Relaxed point defects in Cu2ZnGeTe4 (I-4)

Each is one defect in a periodic cell, named by the atoms that it adds and removes. Nearby atoms may have rearranged, and its site needn't be the most stable one. Unless it was free, the lattice is the bulk crystal's, which may come from another functional.

One interstitial Pd atom (Cu12Ge6PdTe24Zn6, charge +2), relaxed in r2SCAN:
49
Lattice="3.011 -9.0331 -5.9976 3.011 9.0331 -5.9976 9.0331 -3.011 5.9976" pbc="T T T"
Cu 5.917 -3.089 -9.045
Ge 9.029 -0.03 -8.995
Te 7.472 -1.608 -7.544
Te 4.543 1.585 -7.536
Te 4.523 -4.449 -7.372
Cu 9.002 -3.007 -6.054
Zn 6.017 -0.006 -6.017
Zn 6.008 5.998 -5.993
Zn 6.068 -6.026 -5.912
Cu 3.03 -2.96 -5.946
Te 10.459 -1.523 -4.567
Te 7.585 1.515 -4.561
Te 4.463 -7.56 -4.521
Te 7.624 -4.474 -4.496
Te 13.585 -4.492 -4.54
Te 4.485 -1.495 -4.488
Te 4.436 4.481 -4.53
Cu 8.979 -0.053 -3.076
Cu 3.031 -6.022 -3.043
Cu 9.028 -5.97 -2.95
Ge 6.034 -3.012 -2.963
Ge 12.029 -2.986 -3.016
Ge 6.024 2.993 -3.02
Cu 3.077 -0.033 -2.929
Te 10.478 1.398 -1.582
Te 7.512 4.625 -1.556
Te 10.525 -10.634 -1.502
Te 7.522 -7.467 -1.503
Te 4.515 -4.596 -1.501
Te 10.577 -4.58 -1.489
Te 1.503 -1.443 -1.486
Te 7.537 -1.429 -1.479
Te 4.526 1.465 -1.472
Cu 12.066 -0.033 -0.081
Zn 9.039 -9.018 0.005
Cu 6.03 -6.026 -0.026
Zn 9.042 -3.025 -0.004
Cu 6.005 -0.017 -0.017
Zn 8.922 3.078 -0.016
Pd 9.977 0.959 1.094
Te 10.626 -7.512 1.46
Te 7.47 -4.541 1.452
Te 10.667 -1.62 1.496
Te 4.569 -1.51 1.454
Te 7.351 1.508 1.502
Cu 6.042 -3.016 2.94
Ge 9.045 -6.028 2.988
Ge 9.073 -0.006 3.118
Cu 9.033 -3.019 5.987

One interstitial Pd atom (Cu12Ge6PdTe24Zn6, charge +4), loosely relaxed in r2SCAN:
49
Lattice="3.011 -9.0331 -5.9976 3.011 9.0331 -5.9976 9.0331 -3.011 5.9976" pbc="T T T"
Cu 6.033 -2.99 -9.03
Te 4.484 -4.394 -7.554
Te 7.512 -1.546 -7.52
Te 4.528 1.599 -7.507
Cu 9.032 -2.971 -6.065
Zn 5.993 -5.958 -6.013
Zn 6.015 0.027 -5.987
Zn 12.006 0.022 -5.965
Cu 3.052 3.032 -6.003
Zn 6.028 5.917 -6.042
Cu 3.112 8.926 -5.956
Te 4.427 -7.488 -4.551
Te 7.57 -4.43 -4.582
Te 4.464 -1.542 -4.574
Te 13.616 -4.488 -4.514
Te 10.431 -1.496 -4.529
Te 7.618 1.514 -4.533
Te 4.469 4.499 -4.493
Ge 5.978 -8.953 -2.978
Cu 2.979 -6.001 -3.038
Cu 8.948 -5.922 -3.05
Ge 6.017 -2.979 -3.001
Ge 12.022 -2.966 -3.005
Cu 3.063 -0.079 -3.029
Cu 8.998 -0.005 -2.989
Ge 6.052 2.997 -3.004
Ge 12.072 2.983 -2.979
Te 7.551 -7.414 -1.518
Te 4.552 -4.617 -1.535
Te 10.508 -4.554 -1.536
Te 1.564 -1.46 -1.498
Te 7.503 -1.415 -1.465
Te 10.555 1.405 -1.5
Te 4.453 1.467 -1.542
Te 7.528 4.63 -1.538
Te 10.55 -10.691 -1.363
Cu 12.009 -5.996 -0.06
Zn 9.122 3.075 -0.089
Cu 6.04 -6.022 -0.008
Zn 9.016 -2.997 0.032
Cu 5.938 0.102 -0.041
Te 7.32 1.789 1.301
Te 10.615 -7.502 1.435
Te 10.731 -1.571 1.443
Te 7.491 -4.559 1.496
Te 4.513 -1.454 1.464
Pd 7.068 -0.628 2.185
Cu 6.026 -3.003 2.94
Ge 9.219 -0.194 3.078

One interstitial Pd atom (Cu12Ge6PdTe24Zn6), relaxed in r2SCAN:
49
Lattice="3.011 -9.0331 -5.9976 3.011 9.0331 -5.9976 9.0331 -3.011 5.9976" pbc="T T T"
Cu 5.932 -3.072 -9.041
Ge 9.043 -0.021 -8.998
Cu 6.033 3.005 -8.989
Te 7.473 -1.57 -7.527
Te 4.491 1.616 -7.467
Te 4.528 -4.49 -7.392
Zn 6.086 -6.042 -5.954
Cu 3.057 -2.984 -5.959
Cu 8.979 -2.949 -5.998
Zn 6.02 0.029 -6.02
Te 4.479 -7.539 -4.497
Te 7.646 -4.514 -4.487
Te 13.598 -4.445 -4.53
Te 4.521 -1.518 -4.495
Te 10.468 -1.487 -4.517
Te 7.612 1.505 -4.522
Te 4.478 4.494 -4.515
Ge 6.065 -3.032 -2.988
Ge 12.045 -2.969 -2.996
Cu 3.086 -0.066 -2.953
Cu 9.022 -0.009 -2.99
Ge 6.039 2.996 -3.012
Cu 9.07 -6.008 -2.946
Te 10.544 -10.613 -1.48
Te 7.529 -7.478 -1.483
Te 4.535 -4.584 -1.486
Te 10.6 -4.576 -1.473
Te 1.505 -1.456 -1.481
Te 7.549 -1.457 -1.469
Te 4.55 1.439 -1.481
Te 10.494 1.487 -1.487
Te 7.459 4.669 -1.53
Zn 8.917 3.168 -0.066
Zn 9.057 -9.024 0.001
Cu 6.041 -6.025 -0.009
Zn 3.022 -3.008 -0.019
Zn 9.053 -3.036 -0.002
Cu 0.035 0.027 -0.016
Cu 6.041 -0.024 -0.022
Cu 12.002 -0.011 0.034
Pd 10.217 1.483 1.342
Te 10.646 -7.522 1.469
Te 7.48 -4.534 1.483
Te 10.643 -1.61 1.538
Te 4.592 -1.503 1.473
Te 7.421 1.49 1.493
Ge 9.056 -6.046 2.985
Cu 6.053 -3.003 2.983
Ge 9.096 -0.019 3.009

One interstitial Pd atom (Cu12Ge6PdTe24Zn6, charge +1, atomic moments summing to 0.8 μB), relaxed in r2SCAN:
49
Lattice="3.011 -9.0331 -5.9976 3.011 9.0331 -5.9976 9.0331 -3.011 5.9976" pbc="T T T"
Cu 5.913 -3.1 -9.051
Ge 9.03 -0.03 -9.005
Te 7.48 -1.609 -7.547
Te 4.531 1.575 -7.523
Te 4.505 -4.469 -7.39
Cu 3.043 2.987 -6.06
Cu 3.023 -2.975 -5.963
Cu 8.997 -3.003 -6.042
Zn 6.02 -0.017 -6.029
Zn 6.056 -6.031 -5.948
Te 10.455 -1.52 -4.555
Te 7.587 1.507 -4.561
Te 4.462 -7.552 -4.517
Te 7.61 -4.489 -4.504
Te 13.586 -4.491 -4.538
Te 4.486 -1.509 -4.503
Te 4.457 4.49 -4.532
Cu 8.979 -0.041 -3.062
Cu 3.027 -6.022 -3.023
Ge 6.036 -3.015 -2.984
Ge 12.03 -2.99 -3.019
Ge 6.025 2.986 -3.024
Cu 9.015 -5.964 -2.942
Cu 3.09 -0.041 -2.94
Te 10.491 1.419 -1.577
Te 10.519 -10.64 -1.482
Te 7.512 -7.475 -1.495
Te 4.523 -4.587 -1.501
Te 10.572 -4.569 -1.484
Te 1.501 -1.444 -1.493
Te 7.528 -1.437 -1.481
Te 4.534 1.456 -1.476
Te 7.496 4.61 -1.542
Zn 9.035 -9.024 -0.003
Cu 6.031 -6.021 -0.02
Zn 3.008 -3.019 -0.015
Zn 9.037 -3.016 -0.011
Cu 0.008 -0.004 -0.01
Cu 6.017 -0.018 -0.013
Zn 8.932 3.081 -0.028
Pd 10.023 1.045 1.125
Te 10.626 -7.522 1.459
Te 7.472 -4.534 1.461
Te 10.649 -1.61 1.51
Te 4.578 -1.516 1.463
Te 7.352 1.502 1.521
Ge 9.051 -6.029 2.976
Cu 6.037 -3.022 2.963
Ge 9.051 -0.022 3.085

One interstitial Pd atom (Cu12Ge6PdTe24Zn6, charge +3, atomic moments summing to 0.8 μB), loosely relaxed in r2SCAN:
49
Lattice="3.011 -9.0331 -5.9976 3.011 9.0331 -5.9976 9.0331 -3.011 5.9976" pbc="T T T"
Cu 6.034 -2.995 -9.011
Te 4.488 -4.411 -7.537
Te 7.516 -1.549 -7.503
Te 4.528 1.597 -7.513
Zn 6.02 5.926 -6.057
Zn 6.002 -5.972 -6.004
Cu 9.039 -2.976 -6.047
Zn 6.011 0.025 -5.994
Zn 12.014 0.009 -5.964
Cu 3.053 3.032 -6.019
Cu 3.122 8.919 -5.94
Te 7.573 -4.439 -4.568
Te 4.453 -1.538 -4.575
Te 4.446 -7.501 -4.534
Te 13.616 -4.495 -4.505
Te 10.442 -1.501 -4.516
Te 7.61 1.515 -4.536
Te 4.458 4.513 -4.51
Ge 5.992 -8.975 -2.973
Cu 2.993 -6.004 -3.037
Cu 8.964 -5.929 -3.037
Ge 6.015 -2.978 -3.009
Ge 12.029 -2.979 -3
Cu 3.051 -0.065 -3.04
Cu 9 -0.002 -2.992
Ge 6.045 3.008 -3.018
Te 4.448 1.474 -1.554
Te 7.555 -7.426 -1.508
Te 4.55 -4.61 -1.535
Te 10.509 -4.548 -1.521
Te 1.552 -1.455 -1.513
Te 7.491 -1.405 -1.473
Te 10.555 1.416 -1.509
Te 7.52 4.634 -1.539
Te 10.558 -10.701 -1.352
Cu 12.007 -6.004 -0.06
Zn 9.12 3.082 -0.099
Cu 6.038 -6.026 -0.015
Zn 9.01 -2.987 0.02
Cu 5.944 0.111 -0.049
Te 7.339 1.794 1.303
Te 10.613 -7.508 1.443
Te 10.714 -1.554 1.431
Te 7.481 -4.547 1.48
Te 4.511 -1.46 1.452
Pd 7.055 -0.619 2.2
Ge 9.054 -6.042 2.997
Cu 6.033 -2.998 2.952
Ge 9.209 -0.191 3.076
